Trigonal TiTaMn4 from first principles

TiTaMn4 was built from ZrNbMn4 (P-3m1; itself a constructed crystal) by replacing Zr by Ti, then replacing Nb by Ta.

Method
Structure relaxed by PBEsol in our DFT code. Also run on that structure: r2SCAN (GPAW). Relaxed separately: the machine-learned potential SevenNet-0.

Computing times, on virtual CPUs of a shared AMD EPYC server
Method | k-points | One run
PBEsol (our DFT code) | 8×8×4 | 88 s on 1 CPU
MVS (VASP) | 8×8×4 | not given
r2SCAN (GPAW) | 8×8×4 | not given
SevenNet-0 | n/a | under 1 s on 1 CPU
One run is the wall time to compute the 12-atom cell from scratch, at fixed geometry with those k-points, plus any analysis of its bands, orbitals and charges, which differs between methods.

The formation energy's elemental references include antiferromagnetic fcc Mn. Bulk TiTaMn4 was computed with parallel spins. At its relaxed geometry under PBEsol, one antiparallel start ends within 15 meV per magnetic atom, so the true order is left open.

Structure
The crystal is trigonal (P-3m1). Its primitive cell in POSCAR format:
TiTaMn4
1.0
4.7145 0 0
-2.3573 4.0829 0
0 0 7.7518
Mn Ti Ta
8 2 2
Direct
0 0 0
0 0 0.5
0.172 0.828 0.7519
0.828 0.172 0.2481
0.172 0.344 0.7519
0.828 0.656 0.2481
0.656 0.828 0.7519
0.344 0.172 0.2481
0.3333 0.6667 0.0592
0.6667 0.3333 0.9408
0.3333 0.6667 0.4333
0.6667 0.3333 0.5667

Properties
Formation energy (eV/atom): PBEsol gives −0.301, SevenNet-0 gives −0.308
Spin moment per atom (μB): PBEsol gives 0.07, r2SCAN gives 0.68
Volume per atom (Å³): PBEsol gives 12.43, SevenNet-0 gives 12.95
Bulk modulus (GPa): SevenNet-0 gives 202

It has no band gap in PBEsol, and the states at the Fermi level are mainly Mn d. With 11×11×6 k-points in place of 8×8×4, PBEsol gives a spin moment per atom of 0.04 μB. The hybrid HSE06 in our DFT code has no result, as its electronic state failed the program's own checks. The hybrid HSE03 in our DFT code has no result, as its electronic state failed the program's own checks.

Stability
At 0 K, PBEsol finds no imaginary vibration at the zone centre.